Relaxed structures: Pmc21 ScAlN2(010) [wurtzite (10-10)] on F-43m GaN(100)

4 cells of ScAlN2(010) on 6 of GaN(100), with [100] along [01-1]; the film is strained by −3.3% and −4.3% in the plane and +3.7% along its normal. The learned potential PET-MAD placed the film on the substrate, for up to three pairs of terminations. DFT then relaxed up to 6 Å on each side of the interface, with the rest of the substrate held and the rest of the film rigid, and the same atoms of each slab alone.

The strained slab of Pmc21 ScAlN2(010) [wurtzite (10-10)] alone (32 Al, 64 N and 32 Sc atoms), relaxed in r2SCAN+rVV10:
128
Lattice="0 6.359 0 -9.5386 -3.1795 0 0 0 35.84" pbc="T T F"
Sc -7.702 0.009 6.872
N -4.998 0.009 6.903
Sc -2.932 0.009 6.872
N -0.229 0.009 6.903
Sc -7.701 3.189 6.872
N -4.998 3.189 6.903
Sc -2.933 3.189 6.871
N -0.228 3.189 6.903
Al -5.358 -1.58 7.847
Al -5.358 1.599 7.847
Al -0.589 1.599 7.847
Al -0.589 4.778 7.847
N -7.285 -1.58 8.006
N -7.285 1.599 8.006
N -2.516 1.599 8.006
N -2.516 4.778 8.006
N -4.916 -1.581 9.664
N -4.916 1.599 9.664
N -0.147 1.599 9.664
N -0.147 4.778 9.664
Al -7.805 -1.58 9.793
Al -7.805 1.599 9.793
Al -3.035 1.599 9.793
Al -3.035 4.779 9.793
N -7.481 0.009 10.878
Sc -5.262 0.01 10.915
N -2.712 0.009 10.878
Sc -0.492 0.01 10.914
N -7.481 3.188 10.878
Sc -5.262 3.189 10.914
N -2.712 3.189 10.878
Sc -0.492 3.189 10.915
Sc -7.673 -1.588 12.734
Sc -7.673 1.592 12.734
Sc -2.904 1.592 12.734
Sc -2.904 4.771 12.734
N -5.059 -1.585 12.789
N -5.059 1.594 12.789
N -0.289 1.594 12.789
N -0.289 4.774 12.789
Al -5.393 0.001 13.796
Al -0.623 0.001 13.796
Al -5.393 3.18 13.796
Al -0.623 3.18 13.796
N -7.274 0.001 13.927
N -2.505 0.001 13.927
N -7.274 3.18 13.927
N -2.505 3.18 13.927
N -4.89 0.004 15.584
N -0.121 0.004 15.584
N -4.89 3.183 15.584
N -0.121 3.184 15.584
Al -7.776 0.002 15.716
Al -3.007 0.002 15.716
Al -7.776 3.182 15.716
Al -3.007 3.182 15.716
N -7.445 -1.583 16.723
N -7.445 1.597 16.723
N -2.676 1.597 16.723
N -2.676 4.776 16.723
Sc -5.287 -1.586 16.778
Sc -5.287 1.594 16.778
Sc -0.518 1.594 16.778
Sc -0.518 4.773 16.778
Sc -7.673 -1.588 18.871
N -5.059 -1.585 18.925
Sc -7.673 1.592 18.871
N -5.059 1.594 18.925
Sc -2.904 1.592 18.871
N -0.289 1.594 18.925
Sc -2.904 4.771 18.871
N -0.289 4.774 18.925
Al -5.393 0.001 19.932
Al -0.623 0.001 19.932
Al -5.393 3.18 19.932
Al -0.623 3.18 19.932
N -7.274 0.001 20.063
N -2.505 0.001 20.063
N -7.274 3.18 20.063
N -2.505 3.18 20.063
N -4.89 0.004 21.72
N -0.121 0.004 21.72
N -4.89 3.183 21.72
N -0.121 3.184 21.72
Al -7.776 0.002 21.852
Al -3.007 0.002 21.852
Al -7.776 3.182 21.852
Al -3.007 3.182 21.852
N -7.445 -1.583 22.859
Sc -5.287 -1.586 22.914
N -7.445 1.597 22.859
Sc -5.287 1.594 22.914
N -2.676 1.597 22.859
Sc -0.518 1.594 22.914
N -2.676 4.776 22.859
Sc -0.518 4.773 22.914
Sc -7.671 -1.588 24.999
N -5.062 -1.587 25.049
Sc -7.671 1.592 24.999
N -5.062 1.593 25.049
Sc -2.902 1.592 24.999
N -0.293 1.593 25.049
Sc -2.902 4.771 24.999
N -0.293 4.772 25.049
Al -5.398 0.003 26.042
Al -0.629 0.003 26.042
Al -5.398 3.182 26.042
Al -0.629 3.182 26.042
N -7.278 0.001 26.178
N -2.509 0.001 26.178
N -7.278 3.181 26.178
N -2.509 3.181 26.178
N -4.883 0 27.84
N -0.113 0 27.84
N -4.883 3.179 27.84
N -0.113 3.179 27.84
Al -7.723 0 28.01
Al -2.954 0 28.01
Al -7.723 3.179 28.01
Al -2.954 3.179 28.01
N -7.38 -1.591 28.954
Sc -5.287 -1.59 28.978
N -7.38 1.589 28.954
Sc -5.287 1.59 28.978
N -2.611 1.589 28.954
Sc -0.518 1.59 28.978
N -2.611 4.768 28.954
Sc -0.518 4.769 28.978

The interface (32 Al, 54 Ga, 118 N and 32 Sc atoms), relaxed in r2SCAN+rVV10:
236
Lattice="0 6.359 0 -9.5386 -3.1795 0 0 0 57.6" pbc="T T F"
N -6.423 1.591 6.994
N -0.064 1.591 6.994
N -3.243 4.771 6.994
Ga -9.533 -2.916 8.205
Ga -9.533 -0.264 8.21
Ga -3.174 -0.264 8.21
Ga -6.354 0.264 8.205
Ga -6.354 2.916 8.21
Ga -3.174 3.443 8.205
N -7.947 -0.003 9.313
N -4.769 0.005 9.312
N -1.588 -0.003 9.313
N -7.949 3.184 9.312
N -4.768 3.177 9.313
N -1.59 3.185 9.312
Ga -4.786 -1.589 10.446
Ga -7.966 1.59 10.446
Ga -1.607 1.59 10.446
Ga -7.931 -1.589 10.45
Ga -4.752 1.591 10.45
Ga -1.572 4.77 10.45
N -6.358 -1.589 11.567
N -6.36 1.59 11.553
N -3.179 1.59 11.567
N -0.001 1.59 11.553
N -3.18 4.77 11.553
N 0.001 4.77 11.567
Ga -6.359 0 12.687
Ga -3.179 0 12.687
Ga 0 0 12.687
Ga -6.359 3.179 12.687
Ga -3.179 3.18 12.687
Ga 0 3.179 12.687
N -7.949 0 13.811
N -4.769 0 13.811
N -1.59 0 13.811
N -7.949 3.179 13.811
N -4.769 3.18 13.811
N -1.59 3.179 13.811
Ga -7.949 -1.59 14.935
Ga -4.769 -1.59 14.935
Ga -7.949 1.59 14.935
Ga -4.769 1.59 14.935
Ga -1.59 1.59 14.935
Ga -1.59 4.769 14.935
N -6.359 -1.59 16.06
N -6.359 1.59 16.06
N -3.179 1.59 16.06
N 0 1.59 16.06
N -3.179 4.769 16.06
N 0 4.769 16.06
Ga -6.359 0 17.184
Ga -3.179 0 17.184
Ga 0 0 17.184
Ga -6.359 3.179 17.184
Ga -3.179 3.18 17.184
Ga 0 3.179 17.184
N -7.949 0 18.308
N -4.769 0 18.308
N -1.59 0 18.308
N -7.949 3.179 18.308
N -4.769 3.18 18.308
N -1.59 3.179 18.308
Ga -7.949 -1.59 19.432
Ga -4.769 -1.59 19.432
Ga -7.949 1.59 19.432
Ga -4.769 1.59 19.432
Ga -1.59 1.59 19.432
Ga -1.59 4.769 19.432
N -6.359 -1.59 20.556
N -6.359 1.59 20.556
N -3.179 1.59 20.556
N 0 1.59 20.556
N -3.179 4.769 20.556
N 0 4.769 20.556
Ga -6.366 -0.002 21.675
Ga -3.086 0.004 21.669
Ga -0.091 0.005 21.671
Ga -6.354 3.176 21.675
Ga -3.089 3.181 21.688
Ga -0.091 3.18 21.689
N -8.031 -0.014 22.716
N -4.687 -0.044 22.676
N -8.031 3.139 22.683
N -4.688 3.166 22.715
N -1.591 0.077 22.971
N -1.591 3.231 23.008
Ga -8.089 -1.637 23.736
Ga -4.625 1.538 23.726
Ga -8.148 1.584 23.8
Ga -4.576 4.766 23.795
Ga -1.594 4.883 24.209
Ga -1.583 1.656 24.293
N -6.339 -1.72 24.502
N -6.375 1.457 24.478
N -9.286 -1.53 25.246
N -3.437 1.632 25.245
N -9.455 1.736 25.278
N -3.277 4.913 25.276
Ga -6.474 -0.116 25.46
Ga -6.228 3.048 25.455
Ga -3.273 3.316 26.443
Ga -9.465 0.173 26.496
Ga -3.933 0.152 26.55
Ga -8.789 3.339 26.514
N -5.718 -0.467 27.018
N -7.031 2.642 26.975
N -1.597 2.743 27.017
N -8.855 -2.378 28.392
N -8.798 0.742 28.392
N -3.716 0.759 28.426
Sc -6.627 0.894 28.362
Sc -1.597 0.977 28.439
N -3.932 3.913 28.389
Sc -6.322 4.061 28.354
Sc -1.77 3.949 28.695
Al -8.976 -0.804 29.516
Al -4.27 -0.754 29.464
Al -4.231 2.332 29.477
Al -9.033 2.402 29.476
N -6.077 2.428 29.631
N -6.158 -0.711 29.673
N -1.336 5.662 29.666
N -1.315 2.374 29.806
N -8.489 2.366 31.247
N -8.498 -0.814 31.295
N -3.753 -0.812 31.251
N -3.752 2.357 31.28
Al -6.615 -0.793 31.423
Al -6.599 2.382 31.387
Al -1.868 5.583 31.417
Al -1.878 2.359 31.508
Sc -8.836 -2.406 32.541
Sc -8.846 0.789 32.537
N -6.312 0.795 32.525
Sc -4.109 0.774 32.55
N -6.31 3.964 32.517
Sc -4.097 3.964 32.537
N -1.551 3.979 32.528
N -1.545 0.773 32.554
N -8.657 -0.818 34.418
Sc -6.502 -0.82 34.363
N -3.887 -0.818 34.418
N -8.657 2.362 34.418
Sc -6.502 2.36 34.363
N -3.887 2.362 34.418
Sc -1.733 2.36 34.363
Sc -1.733 5.539 34.363
Al -8.991 -2.411 35.425
Al -8.991 0.768 35.425
Al -4.221 0.769 35.425
Al -4.221 3.948 35.425
N -6.103 0.768 35.555
N -1.333 0.769 35.555
N -6.103 3.948 35.555
N -1.333 3.948 35.555
N -8.488 -2.408 37.213
N -8.488 0.772 37.213
N -3.719 0.772 37.213
N -3.719 3.951 37.213
Al -6.605 0.77 37.345
Al -1.836 0.77 37.345
Al -6.605 3.95 37.345
Al -1.836 3.95 37.345
Sc -8.885 -0.818 38.407
N -6.274 -0.815 38.352
Sc -4.116 -0.818 38.407
Sc -8.885 2.361 38.407
N -6.274 2.365 38.352
Sc -4.116 2.362 38.407
N -1.504 2.365 38.352
N -1.504 5.544 38.352
Sc -6.502 -0.82 40.499
Sc -6.502 2.36 40.499
Sc -1.733 2.36 40.499
Sc -1.733 5.539 40.499
N -8.657 -0.818 40.554
N -3.887 -0.818 40.554
N -8.657 2.362 40.554
N -3.887 2.362 40.554
Al -8.991 -2.411 41.561
Al -8.991 0.768 41.561
Al -4.221 0.769 41.561
Al -4.221 3.948 41.561
N -6.103 0.768 41.692
N -1.333 0.769 41.692
N -6.103 3.948 41.692
N -1.333 3.948 41.692
N -8.488 -2.408 43.349
N -8.488 0.772 43.349
N -3.719 0.772 43.349
N -3.719 3.951 43.349
Al -6.605 0.77 43.481
Al -1.836 0.77 43.481
Al -6.605 3.95 43.481
Al -1.836 3.95 43.481
Sc -8.885 -0.818 44.543
N -6.274 -0.815 44.488
Sc -4.116 -0.818 44.543
Sc -8.885 2.361 44.543
N -6.274 2.365 44.488
Sc -4.116 2.362 44.543
N -1.504 2.365 44.488
N -1.504 5.544 44.488
Sc -6.5 -0.82 46.628
Sc -6.5 2.36 46.628
Sc -1.73 2.36 46.628
Sc -1.73 5.539 46.628
N -8.66 -0.819 46.678
N -3.891 -0.819 46.678
N -8.66 2.36 46.678
N -3.891 2.36 46.678
Al -8.996 -2.409 47.671
Al -8.996 0.771 47.671
Al -4.227 0.771 47.671
Al -4.227 3.95 47.671
N -6.106 0.769 47.807
N -1.337 0.769 47.807
N -6.106 3.949 47.807
N -1.337 3.948 47.807
N -8.48 -2.412 49.469
N -8.48 0.768 49.469
N -3.711 0.768 49.469
N -3.711 3.947 49.469
Al -6.551 0.768 49.639
Al -1.782 0.768 49.639
Al -6.551 3.947 49.639
Al -1.782 3.947 49.639
Sc -8.885 -0.822 50.607
N -6.209 -0.823 50.583
Sc -4.116 -0.822 50.607
Sc -8.885 2.358 50.607
N -6.209 2.357 50.583
Sc -4.116 2.358 50.607
N -1.44 2.357 50.583
N -1.44 5.536 50.583
